Relaxed crystal structures

PrCuAsO (P4/nmm), relaxed in HSE06:
{"group": "P4/nmm", "origin": 2, "cell": {"a": 4.072, "c": 8.564}, "sites": [["Pr", "2c", 0.25, 0.25, 0.361], ["Cu", "2a", 0.75, 0.25, 0], ["As", "2c", 0.25, 0.25, 0.8439], ["O", "2b", 0.75, 0.25, 0.5]]}

Cu2MgSiSe4 (I-4), no spin, relaxed in HSE06:
{"group": "I-4", "cell": {"a": 5.641, "c": 11.222}, "sites": [["Cu", "2a", 0, 0, 0], ["Mg", "2b", 0, 0, 0.5], ["Si", "2c", 0, 0.5, 0.25], ["Cu", "2d", 0, 0.5, 0.75], ["Se", "8g", 0.2456, 0.2737, 0.3667]]}

Cu2GaSe3 (Cc), relaxed in HSE06:
{"group": "Cc", "cell": {"a": 6.853, "b": 11.838, "c": 6.753, "beta": 109.11}, "sites": [["Cu", "4a", 0, 0.083, 0], ["Cu", "4a", 0.0104, 0.2497, 0.5012], ["Ga", "4a", 0.015, 0.4141, 0.0103], ["Se", "4a", 0.3788, 0.0837, 0.1266], ["Se", "4a", 0.3806, 0.2517, 0.6268], ["Se", "4a", 0.3861, 0.4158, 0.1265]]}
